Relaxed point defects in WCuCsTe4 (I-4)

Each is one defect in a periodic cell, named by the atoms that it adds and removes. Nearby atoms may have rearranged, and its site needn't be the most stable one. Unless it was free, the lattice is the bulk crystal's, which may come from another functional.

One Cu vacancy (Cs9Cu8Te36W9), relaxed in r2SCAN+rVV10:
62
Lattice="-9.1035 -9.1035 0 0 9.1035 11.4981 -22.7588 -4.5518 -2.8745" pbc="T T T"
Cu -27.308 -9.107 -2.872
Te -24.576 -5.468 -1.468
Te -15.535 -5.544 -1.451
Te -20.935 -3.619 -1.483
Te -26.321 -10.981 -1.4
Cs -22.77 -9.05 -1.429
Te -19.215 -7.238 -1.416
W -27.309 -9.105 0.007
W -18.209 -9.105 -0.008
Cu -13.661 -4.546 0.01
Te -25.436 -8.108 1.414
Te -16.335 -8.104 1.396
Cs -18.257 -4.553 1.436
Cs -9.095 -4.593 1.441
Te -20.08 -1.002 1.411
Te -10.978 -0.991 1.401
Te -21.833 -6.37 1.476
Te -12.651 -6.418 1.468
Te -23.696 -2.737 1.469
Te -14.656 -2.676 1.478
Te -5.537 -2.68 1.472
W -22.764 -4.55 2.926
W -13.654 -4.552 2.878
Cu -18.206 -0.009 2.876
Cu -9.104 0.003 2.862
Te -28.313 -7.246 4.342
Te -15.525 -5.551 4.286
Te -24.658 -5.539 4.333
Te -20.866 -3.559 4.326
Te -11.777 -3.563 4.284
Te -17.203 -1.877 4.344
Te -8.101 -1.87 4.322
Cs -22.768 -0.032 4.299
Cs -13.653 0.036 4.299
Cs -4.504 -0.003 4.31
Te -10.105 1.875 4.32
W -9.104 0.003 5.726
Cu -13.653 -4.555 5.753
Cu -22.765 -4.54 5.775
W -18.204 -0.006 5.751
Te -10.978 -0.989 7.133
Te -7.23 0.996 7.132
Cs -27.347 -4.549 7.198
Te -23.767 -2.67 7.235
Te -14.64 -2.677 7.221
Te -20.077 -1.002 7.158
Te -16.336 0.997 7.159
Te -21.772 2.66 7.165
Te -12.662 2.694 7.237
Te -3.556 2.675 7.218
Cs -9.095 4.552 7.189
Cu -18.207 -0.005 8.624
Cu -9.106 0.007 8.595
W -4.546 4.549 8.629
W -13.666 4.562 8.642
Te -10.1 1.899 10.041
Te -6.419 3.552 10.037
Te -2.671 5.54 10.038
Te -11.791 5.561 10.044
Te -17.208 -1.877 10.089
Cs -13.621 -0.01 10.077
W -9.105 0.004 11.445
